Relaxed structures from a DFT study of Mg on Si's site in Si (Fd-3m)

They can include metastable forms, forms that only their symmetry keeps from distorting, and reference structures, such as a clean host or a free molecule. Many lattices were held, and may come from another functional. Learned potentials proposed many of the starting structures, and made any amorphous part.

A supercell with the defect (1 Mg and 215 Si atoms, charge +1, net moment 3 μB), relaxed in r2SCAN:
216
Lattice="16.3327 0 0 0 0 16.3327 0 -16.3327 0" pbc="T T T"
Si 0.679 -15.643 0.679
Si 6.137 -15.64 0.683
Si 11.553 -15.636 0.675
Si 3.404 -12.93 0.681
Si 8.846 -12.93 0.677
Si 14.289 -12.928 0.68
Si 0.681 -10.214 0.681
Si 6.14 -10.224 0.675
Si 11.556 -10.22 0.686
Si 3.435 -7.517 0.67
Si 8.849 -7.488 0.681
Si 14.269 -7.508 0.686
Mg 0.681 -4.762 0.682
Si 6.134 -4.765 0.679
Si 11.563 -4.763 0.681
Si 3.434 -2.01 0.701
Si 8.847 -2.04 0.681
Si 14.26 -2.009 0.671
Si 4.765 -14.289 2.041
Si 10.201 -14.284 2.047
Si 15.65 -14.286 2.042
Si 2.043 -11.573 2.043
Si 7.493 -11.576 2.046
Si 12.929 -11.57 2.043
Si 4.788 -8.873 2.047
Si 15.655 -8.854 2.04
Si 10.207 -8.848 2.043
Si 7.491 -6.126 2.042
Si 12.923 -6.122 2.04
Si 4.777 -3.407 2.043
Si 10.204 -3.401 2.042
Si 2.037 -0.667 2.043
Si 7.488 -0.679 2.041
Si 12.903 -0.655 2.047
Si 2.18 -6.257 2.173
Si 15.52 -3.264 2.173
Si 8.845 -15.651 3.404
Si 3.405 -15.648 3.405
Si 14.29 -15.648 3.402
Si 0.679 -12.929 3.405
Si 6.125 -12.932 3.404
Si 11.567 -12.929 3.404
Si 3.401 -10.212 3.404
Si 8.848 -10.21 3.404
Si 14.289 -10.209 3.405
Si 0.674 -7.512 3.43
Si 6.129 -7.487 3.401
Si 11.567 -7.487 3.405
Si 3.434 -4.755 3.434
Si 8.847 -4.765 3.405
Si 14.264 -4.769 3.43
Si 0.689 -2.01 3.434
Si 6.129 -2.039 3.405
Si 11.565 -2.042 3.404
Si 2.041 -14.288 4.765
Si 7.484 -14.292 4.766
Si 12.927 -14.288 4.766
Si 4.765 -11.572 4.766
Si 10.208 -11.569 4.766
Si 15.651 -11.57 4.765
Si 2.043 -8.871 4.787
Si 7.488 -8.85 4.766
Si 12.93 -8.846 4.763
Si 4.788 -6.132 4.788
Si 10.207 -6.125 4.765
Si 15.653 -6.123 4.772
Si 2.04 -3.404 4.775
Si 7.489 -3.403 4.765
Si 12.905 -3.4 4.788
Si 4.763 -0.681 4.763
Si 10.205 -0.678 4.766
Si 15.644 -0.656 4.788
Si 6.123 -15.653 6.126
Si 11.569 -15.652 6.125
Si 0.684 -15.638 6.139
Si 3.403 -12.931 6.127
Si 8.847 -12.93 6.125
Si 14.289 -12.928 6.125
Si 0.677 -10.223 6.139
Si 6.125 -10.208 6.124
Si 11.569 -10.208 6.125
Si 3.401 -7.488 6.128
Si 8.848 -7.488 6.125
Si 14.289 -7.488 6.128
Si 0.679 -4.765 6.132
Si 6.139 -4.76 6.139
Si 11.554 -4.767 6.14
Si 3.404 -2.04 6.129
Si 8.846 -2.041 6.127
Si 14.289 -2.043 6.128
Si 4.764 -14.292 7.486
Si 10.207 -14.29 7.487
Si 15.646 -14.284 7.491
Si 2.044 -11.575 7.492
Si 7.486 -11.569 7.486
Si 12.928 -11.567 7.486
Si 4.766 -8.85 7.488
Si 10.209 -8.849 7.486
Si 15.652 -8.848 7.487
Si 2.043 -6.126 7.489
Si 7.493 -6.131 7.491
Si 12.928 -6.125 7.487
Si 4.766 -3.403 7.488
Si 10.201 -3.4 7.492
Si 15.651 -3.401 7.489
Si 2.042 -0.678 7.488
Si 7.484 -0.679 7.486
Si 12.927 -0.678 7.488
Si 3.403 -15.652 8.848
Si 8.846 -15.652 8.847
Si 14.288 -15.65 8.847
Si 0.683 -12.932 8.848
Si 6.125 -12.931 8.847
Si 11.569 -12.929 8.847
Si 3.405 -10.211 8.847
Si 8.848 -10.208 8.847
Si 14.29 -10.208 8.847
Si 0.681 -7.489 8.846
Si 6.127 -7.489 8.847
Si 11.569 -7.487 8.847
Si 3.405 -4.765 8.846
Si 8.845 -4.762 8.848
Si 14.288 -4.763 8.846
Si 0.679 -2.039 8.846
Si 6.125 -2.041 8.848
Si 11.566 -2.04 8.847
Si 2.044 -14.287 10.203
Si 7.486 -14.291 10.208
Si 12.927 -14.29 10.208
Si 4.766 -11.57 10.208
Si 10.208 -11.569 10.208
Si 15.648 -11.575 10.201
Si 2.044 -8.849 10.204
Si 7.487 -8.849 10.209
Si 12.929 -8.848 10.206
Si 4.767 -6.125 10.204
Si 10.202 -6.129 10.201
Si 15.652 -6.125 10.203
Si 2.044 -3.4 10.202
Si 7.49 -3.4 10.203
Si 12.928 -3.4 10.204
Si 4.766 -0.678 10.206
Si 10.207 -0.678 10.208
Si 15.651 -0.677 10.205
Si 6.124 -15.653 11.569
Si 11.567 -15.651 11.569
Si 0.676 -15.639 11.556
Si 3.405 -12.932 11.568
Si 8.847 -12.93 11.569
Si 14.289 -12.929 11.569
Si 0.688 -10.223 11.555
Si 6.126 -10.21 11.569
Si 11.57 -10.207 11.569
Si 3.408 -7.49 11.564
Si 8.848 -7.488 11.568
Si 14.292 -7.485 11.565
Si 0.681 -4.763 11.559
Si 6.138 -4.768 11.556
Si 11.554 -4.757 11.555
Si 3.402 -2.042 11.566
Si 8.845 -2.04 11.568
Si 14.287 -2.037 11.564
Si 4.766 -14.291 12.928
Si 10.207 -14.29 12.929
Si 15.652 -14.287 12.928
Si 2.044 -11.572 12.928
Si 7.486 -11.57 12.929
Si 12.928 -11.569 12.929
Si 15.648 -8.871 12.905
Si 4.765 -8.848 12.929
Si 10.207 -8.849 12.929
Si 2.04 -6.126 12.915
Si 7.49 -6.125 12.928
Si 12.906 -6.129 12.905
Si 4.786 -3.399 12.906
Si 10.205 -3.4 12.928
Si 15.65 -3.405 12.915
Si 2.045 -0.658 12.907
Si 7.486 -0.678 12.928
Si 12.929 -0.679 12.929
Si 8.845 -15.651 14.289
Si 3.4 -15.65 14.292
Si 14.287 -15.646 14.287
Si 0.68 -12.929 14.289
Si 6.126 -12.932 14.289
Si 11.567 -12.929 14.29
Si 3.406 -10.212 14.289
Si 8.848 -10.21 14.29
Si 14.291 -10.21 14.293
Si 0.693 -7.517 14.259
Si 6.131 -7.49 14.287
Si 11.567 -7.486 14.293
Si 3.434 -4.784 14.259
Si 8.848 -4.764 14.289
Si 14.26 -4.752 14.259
Si 0.66 -2.01 14.26
Si 6.127 -2.044 14.292
Si 11.565 -2.038 14.289
Si 15.525 -6.252 15.511
Si 2.198 -3.246 15.496
Si 7.491 -14.286 15.649
Si 4.785 -0.659 15.647
Si 2.042 -14.286 15.65
Si 12.928 -14.286 15.651
Si 4.767 -11.572 15.651
Si 10.204 -11.573 15.651
Si 15.652 -11.571 15.651
Si 2.042 -8.858 15.653
Si 12.909 -8.868 15.652
Si 7.491 -8.849 15.651
Si 4.778 -6.128 15.654
Si 10.206 -6.125 15.651
Si 7.491 -3.402 15.65
Si 12.919 -3.402 15.653
Si 10.205 -0.677 15.651
Si 15.649 -0.666 15.654

A supercell with the defect (1 Mg and 63 Si atoms, charge +1, net moment 3 μB), relaxed in r2SCAN:
64
Lattice="10.8884 0 0 0 0 10.8885 0 -10.8885 0" pbc="T T T"
Si 0.678 -10.204 0.682
Si 6.12 -10.212 0.675
Si 3.431 -7.512 0.668
Si 8.826 -7.507 0.688
Si 6.129 -4.766 0.681
Mg 0.697 -4.747 0.669
Si 3.432 -2.012 0.711
Si 8.82 -2.014 0.669
Si 10.211 -8.848 2.039
Si 7.485 -6.121 2.039
Si 4.777 -3.407 2.043
Si 2.036 -0.667 2.043
Si 4.779 -8.862 2.052
Si 7.47 -0.665 2.053
Si 2.174 -6.252 2.168
Si 10.081 -3.271 2.167
Si 3.4 -10.207 3.409
Si 8.847 -10.203 3.402
Si 0.674 -7.509 3.427
Si 6.129 -7.485 3.402
Si 3.43 -4.752 3.429
Si 8.823 -4.769 3.427
Si 0.691 -2.014 3.429
Si 6.125 -2.044 3.409
Si 2.039 -8.86 4.779
Si 7.486 -8.847 4.764
Si 4.78 -6.136 4.779
Si 10.211 -6.121 4.764
Si 2.041 -3.402 4.769
Si 7.472 -3.404 4.779
Si 4.762 -0.681 4.767
Si 10.197 -0.664 4.779
Si 0.685 -10.213 6.13
Si 6.124 -10.208 6.125
Si 3.402 -7.492 6.125
Si 8.848 -7.485 6.121
Si 0.679 -4.765 6.12
Si 6.12 -4.759 6.13
Si 3.4 -2.044 6.128
Si 8.841 -2.043 6.125
Si 10.199 -8.861 7.471
Si 4.764 -8.85 7.488
Si 2.038 -6.126 7.473
Si 7.472 -6.134 7.471
Si 4.775 -3.397 7.475
Si 10.207 -3.406 7.473
Si 2.047 -0.67 7.475
Si 7.483 -0.68 7.488
Si 3.4 -10.211 8.849
Si 8.841 -10.206 8.849
Si 0.695 -7.511 8.82
Si 6.127 -7.492 8.849
Si 3.432 -4.792 8.818
Si 8.822 -4.75 8.821
Si 0.652 -2.013 8.819
Si 6.121 -2.044 8.849
Si 2.228 -3.216 10.023
Si 10.085 -6.248 10.077
Si 2.042 -8.853 10.209
Si 7.473 -8.859 10.212
Si 4.777 -6.127 10.211
Si 7.48 -3.402 10.209
Si 4.774 -0.67 10.202
Si 10.205 -0.668 10.211

A supercell with the defect (1 Mg and 63 Si atoms, charge +1, net moment 3 μB), relaxed in HSE06:
64
Lattice="10.8884 0 0 0 0 10.8885 0 -10.8885 0" pbc="T T T"
Si 0.678 -10.205 0.681
Si 6.121 -10.212 0.676
Si 3.432 -7.514 0.665
Si 8.822 -7.511 0.692
Si 6.128 -4.766 0.681
Mg 0.695 -4.748 0.674
Si 3.435 -2.01 0.709
Si 8.819 -2.012 0.666
Si 10.211 -8.85 2.039
Si 7.483 -6.122 2.039
Si 4.778 -3.407 2.041
Si 2.038 -0.667 2.041
Si 4.779 -8.862 2.051
Si 7.47 -0.664 2.052
Si 2.181 -6.263 2.179
Si 10.071 -3.263 2.179
Si 3.399 -10.208 3.408
Si 8.846 -10.204 3.403
Si 0.669 -7.515 3.432
Si 6.128 -7.487 3.403
Si 8.818 -4.774 3.432
Si 3.432 -4.749 3.431
Si 0.695 -2.013 3.431
Si 6.124 -2.044 3.408
Si 2.04 -8.861 4.779
Si 7.486 -8.847 4.765
Si 4.781 -6.135 4.779
Si 10.21 -6.122 4.766
Si 2.042 -3.402 4.77
Si 7.471 -3.403 4.779
Si 4.762 -0.681 4.765
Si 10.198 -0.664 4.779
Si 0.685 -10.213 6.13
Si 6.123 -10.209 6.125
Si 3.402 -7.492 6.125
Si 8.847 -7.486 6.122
Si 0.679 -4.765 6.121
Si 6.12 -4.759 6.13
Si 3.4 -2.044 6.128
Si 8.841 -2.042 6.125
Si 10.2 -8.859 7.472
Si 4.764 -8.849 7.486
Si 2.04 -6.124 7.471
Si 7.473 -6.132 7.472
Si 4.776 -3.396 7.474
Si 10.209 -3.404 7.472
Si 2.048 -0.669 7.474
Si 7.483 -0.679 7.486
Si 3.401 -10.212 8.849
Si 8.841 -10.206 8.849
Si 0.699 -7.512 8.819
Si 6.126 -7.492 8.849
Si 3.435 -4.791 8.815
Si 8.821 -4.746 8.82
Si 0.653 -2.01 8.816
Si 6.121 -2.043 8.849
Si 2.23 -3.215 10.021
Si 10.078 -6.256 10.071
Si 2.043 -8.854 10.208
Si 7.474 -8.859 10.211
Si 4.778 -6.126 10.209
Si 7.479 -3.401 10.208
Si 4.776 -0.668 10.201
Si 10.207 -0.667 10.21

A supercell with the defect (1 Mg and 63 Si atoms, charge +1, net moment 3 μB), relaxed in PBEsol:
64
Lattice="10.8884 0 0 0 0 10.8885 0 -10.8885 0" pbc="T T T"
Si 0.678 -10.203 0.681
Si 6.119 -10.213 0.674
Si 3.433 -7.513 0.668
Si 8.827 -7.505 0.689
Si 6.129 -4.766 0.681
Mg 0.699 -4.745 0.667
Si 3.431 -2.013 0.714
Si 8.82 -2.012 0.67
Si 10.212 -8.846 2.039
Si 7.486 -6.12 2.039
Si 4.778 -3.408 2.043
Si 2.036 -0.667 2.044
Si 4.78 -8.863 2.052
Si 7.469 -0.664 2.053
Si 2.175 -6.251 2.167
Si 10.083 -3.27 2.166
Si 3.399 -10.207 3.409
Si 8.848 -10.202 3.401
Si 0.674 -7.508 3.426
Si 6.13 -7.485 3.4
Si 3.431 -4.752 3.43
Si 8.824 -4.769 3.426
Si 0.691 -2.013 3.43
Si 6.125 -2.045 3.409
Si 2.038 -8.86 4.779
Si 7.486 -8.846 4.764
Si 4.781 -6.136 4.78
Si 10.211 -6.121 4.763
Si 2.041 -3.403 4.769
Si 7.472 -3.405 4.779
Si 4.761 -0.682 4.767
Si 10.196 -0.663 4.78
Si 0.687 -10.214 6.131
Si 6.124 -10.208 6.125
Si 3.401 -7.492 6.125
Si 8.849 -7.484 6.12
Si 0.679 -4.765 6.119
Si 6.119 -4.758 6.13
Si 3.399 -2.045 6.13
Si 8.841 -2.043 6.125
Si 4.763 -8.851 7.488
Si 10.199 -8.861 7.471
Si 2.038 -6.126 7.472
Si 7.471 -6.134 7.47
Si 4.773 -3.397 7.476
Si 10.207 -3.407 7.472
Si 2.046 -0.672 7.478
Si 7.482 -0.681 7.489
Si 8.841 -10.205 8.85
Si 0.695 -7.512 8.819
Si 6.128 -7.492 8.85
Si 3.431 -4.794 8.819
Si 8.821 -4.75 8.819
Si 0.649 -2.015 8.821
Si 3.399 -10.213 8.851
Si 6.12 -2.045 8.85
Si 2.229 -3.216 10.023
Si 10.087 -6.247 10.076
Si 2.042 -8.852 10.209
Si 7.474 -8.859 10.214
Si 4.777 -6.127 10.211
Si 7.481 -3.402 10.21
Si 4.772 -0.672 10.202
Si 10.205 -0.667 10.212

A supercell with the defect (1 Mg and 63 Si atoms, charge +1, net moment 3 μB), relaxed in RPBE:
64
Lattice="10.8884 0 0 0 0 10.8885 0 -10.8885 0" pbc="T T T"
Si 0.678 -10.204 0.681
Si 6.12 -10.212 0.675
Si 3.431 -7.512 0.668
Si 8.827 -7.505 0.689
Si 6.129 -4.766 0.681
Mg 0.7 -4.743 0.665
Si 3.431 -2.013 0.713
Si 8.82 -2.013 0.669
Si 10.211 -8.847 2.039
Si 7.486 -6.121 2.039
Si 4.777 -3.408 2.043
Si 2.035 -0.667 2.044
Si 4.779 -8.863 2.053
Si 7.469 -0.665 2.053
Si 2.172 -6.249 2.165
Si 10.084 -3.273 2.164
Si 3.399 -10.207 3.409
Si 8.848 -10.203 3.401
Si 0.673 -7.508 3.425
Si 6.13 -7.485 3.401
Si 3.43 -4.752 3.428
Si 8.825 -4.77 3.425
Si 0.691 -2.014 3.428
Si 6.125 -2.044 3.409
Si 2.038 -8.859 4.778
Si 7.486 -8.847 4.764
Si 4.78 -6.136 4.779
Si 10.211 -6.121 4.764
Si 2.041 -3.403 4.769
Si 7.473 -3.405 4.778
Si 4.762 -0.682 4.767
Si 10.197 -0.664 4.779
Si 0.687 -10.214 6.131
Si 6.124 -10.208 6.125
Si 3.401 -7.491 6.125
Si 8.849 -7.484 6.121
Si 0.68 -4.765 6.12
Si 6.12 -4.758 6.13
Si 3.4 -2.045 6.129
Si 8.841 -2.043 6.125
Si 4.763 -8.85 7.488
Si 10.199 -8.861 7.471
Si 2.038 -6.126 7.473
Si 7.472 -6.134 7.471
Si 4.773 -3.397 7.477
Si 10.207 -3.407 7.473
Si 2.046 -0.673 7.478
Si 7.482 -0.681 7.488
Si 3.4 -10.212 8.85
Si 8.841 -10.205 8.849
Si 0.695 -7.511 8.82
Si 6.127 -7.492 8.849
Si 3.43 -4.794 8.82
Si 8.822 -4.75 8.82
Si 0.649 -2.015 8.821
Si 6.121 -2.044 8.85
Si 2.226 -3.218 10.025
Si 10.088 -6.245 10.078
Si 2.042 -8.853 10.209
Si 7.474 -8.858 10.213
Si 4.777 -6.128 10.212
Si 7.48 -3.402 10.209
Si 4.773 -0.671 10.203
Si 10.205 -0.667 10.212
